Relaxed surfaces of Mo3Ni11C2 (Cmmm)

Miller indices refer to the conventional cell with roughly a = 3.7 Å, b = 25.9 Å, c = 3.7 Å. A slab's termination, or an adsorbate's site, needn't be the most stable one. Unless it was free, the lattice is the bulk crystal's, which may come from another functional.

A (010) slab (2 C, 3 Mo and 11 Ni atoms, net moment 0.8 μB), relaxed in r2SCAN with the first 6 atoms held:
16
Lattice="3.7295 0 0 0 3.7331 0 0 0 25.6182" pbc="T T F"
Ni 0 0 11.085
Ni 1.865 1.867 11.107
Ni 1.865 0 12.809
Mo 0 1.867 12.809
Ni 0 0 14.533
Ni 1.865 1.867 14.511
C 0 1.867 7.37
Ni 0 0 7.653
Ni 1.865 1.867 7.656
Ni 0 1.867 9.303
Mo 1.865 0 9.435
Mo 1.865 0 16.183
Ni 0 1.867 16.315
Ni 0 0 17.965
Ni 1.865 1.867 17.962
C 0 1.867 18.248
